Relaxed point defects in ScNb2Al3 (Cmmm)

Each is one defect in a periodic cell, named by the atoms that it adds and removes. Nearby atoms may have rearranged, and its site needn't be the most stable one. Unless it was free, the lattice is the bulk crystal's, which may come from another functional.

One Sc vacancy (Al24Nb16Sc7), relaxed in r2SCAN:
47
Lattice="8.301 0 -4.1386 6.2257 6.0637 4.1386 2.0752 -6.0637 8.2771" pbc="T T T"
Al 6.26 -0.013 -2.097
Sc 4.136 -0.014 0.001
Sc 8.315 0.01 0.048
Nb 6.239 2.058 -0.024
Nb 10.387 2.089 -0.004
Nb 12.534 4.039 -0.025
Al 2.046 -0.002 2.041
Al 14.524 4.042 2.042
Al 4.152 -2.056 2.059
Al 8.318 -2.069 2.087
Al 6.222 -0.023 2.067
Al 10.385 0.006 2.07
Al 4.152 2.047 2.064
Al 8.291 2.071 2.075
Al 12.466 2.068 2.052
Al 6.212 4.036 2.077
Al 10.385 4.031 2.059
Nb 2.055 -2.061 4.116
Sc 4.162 -0.035 4.14
Sc 8.301 0 4.139
Sc 12.44 0.035 4.137
Nb 6.217 2.071 4.125
Nb 10.357 2.12 4.111
Nb 8.204 4.04 4.123
Nb 12.482 3.984 4.125
Nb 4.12 -3.984 4.152
Nb 8.398 -4.04 4.154
Nb 6.245 -2.12 4.167
Nb 10.385 -2.071 4.152
Nb 14.547 2.061 4.161
Al 2.078 -4.042 6.235
Al 6.217 -4.031 6.218
Al 10.389 -4.036 6.2
Al 4.136 -2.068 6.225
Al 8.311 -2.071 6.202
Al 12.45 -2.047 6.213
Al 6.217 -0.006 6.207
Al 10.38 0.023 6.21
Al 14.556 0.002 6.236
Al 8.284 2.069 6.19
Al 12.45 2.056 6.218
Sc 8.287 -0.01 8.229
Nb 4.068 -4.039 8.302
Nb 6.215 -2.089 8.281
Nb 10.363 -2.058 8.301
Sc 12.466 0.014 8.276
Al 10.342 0.013 10.374

One Nb vacancy (Al24Nb15Sc8), relaxed in r2SCAN:
47
Lattice="8.301 0 -4.1386 6.2257 6.0637 4.1386 2.0752 -6.0637 8.2771" pbc="T T T"
Al 6.218 0.011 -2.088
Nb 10.353 2.119 -0.087
Sc 4.16 0.016 -0.009
Sc 8.298 0.007 -0.021
Nb 6.241 2.098 -0.036
Nb 12.471 3.969 -0.005
Al 2.081 0.021 2.042
Al 10.376 0.078 2.009
Al 4.169 2.06 2.046
Al 4.156 -2.036 2.073
Al 8.287 -2.037 2.053
Al 6.241 0.012 2.063
Al 8.317 2.043 2.061
Al 12.447 2.043 2.062
Al 6.223 4.007 2.074
Al 10.382 4.021 2.058
Al 14.523 3.99 2.059
Sc 10.371 -6.054 4.136
Nb 8.325 -3.931 4.145
Nb 2.051 -2.065 4.101
Nb 6.252 -2.033 4.138
Sc 8.407 -0.058 4.138
Sc 4.137 0.018 4.131
Sc 12.356 -0.03 4.149
Nb 6.266 2.04 4.125
Nb 10.371 2.101 4.145
Nb 8.301 3.993 4.136
Nb 12.448 3.991 4.121
Nb 4.138 -3.931 4.223
Nb 14.51 2.066 4.175
Al 10.364 -3.911 6.131
Al 6.235 -3.975 6.217
Al 4.159 -1.999 6.213
Al 8.285 -2.018 6.228
Al 12.453 -2.007 6.209
Al 6.227 0.019 6.216
Al 14.506 0.018 6.223
Al 8.3 2.043 6.213
Al 12.436 2.069 6.228
Al 2.054 -3.908 6.284
Al 10.378 0.082 6.272
Nb 4.121 -3.931 8.272
Nb 6.208 -2.038 8.298
Nb 10.371 -2.046 8.315
Sc 8.311 0.028 8.301
Sc 12.445 0.012 8.282
Al 10.388 0.026 10.368

One Al vacancy (Al23Nb16Sc8), relaxed in r2SCAN:
47
Lattice="8.301 0 -4.1386 6.2257 6.0637 4.1386 2.0752 -6.0637 8.2771" pbc="T T T"
Sc 8.298 0.069 -4.029
Al 6.218 0.123 -2.011
Sc 4.123 0.005 0.039
Sc 8.291 0.015 -0.029
Nb 6.175 2.175 0.053
Nb 10.4 2.172 0.057
Nb 12.461 4.048 0.144
Al 8.275 2.195 1.959
Al 4.192 -2.083 2.061
Al 8.293 -2.053 2.062
Al 6.212 -0.056 2.052
Al 10.375 -0.065 2.053
Al 2.042 0.128 2.117
Al 12.508 2.022 2.059
Al 4.141 2.117 2.1
Al 14.537 3.956 2.088
Al 6.164 4.086 2.144
Al 10.344 4.083 2.104
Nb 2.067 -2.088 4.043
Nb 6.245 2.078 4.044
Nb 10.342 2.115 3.999
Sc 4.153 0.002 4.128
Sc 8.293 0.012 4.104
Sc 12.426 0.032 4.145
Nb 12.474 3.942 4.066
Nb 4.122 -3.971 4.208
Nb 8.258 -3.98 4.172
Nb 6.193 -2.068 4.2
Nb 10.341 -2.073 4.25
Nb 14.574 2.023 4.197
Nb 8.278 4.001 4.25
Al 2.062 -3.995 6.25
Al 4.081 -2.017 6.222
Al 8.204 -2.033 6.2
Al 12.547 -1.993 6.241
Al 6.247 0.069 6.211
Al 10.372 0.123 6.171
Al 8.31 2.004 6.207
Al 12.417 2.053 6.226
Al 6.194 -4.008 6.257
Al 14.517 -0.013 6.261
Nb 10.356 -3.804 6.43
Nb 6.206 -1.993 8.223
Sc 8.408 -0.082 8.292
Sc 12.335 -0.037 8.328
Nb 4.132 -3.912 8.351
Al 10.347 0.044 10.447
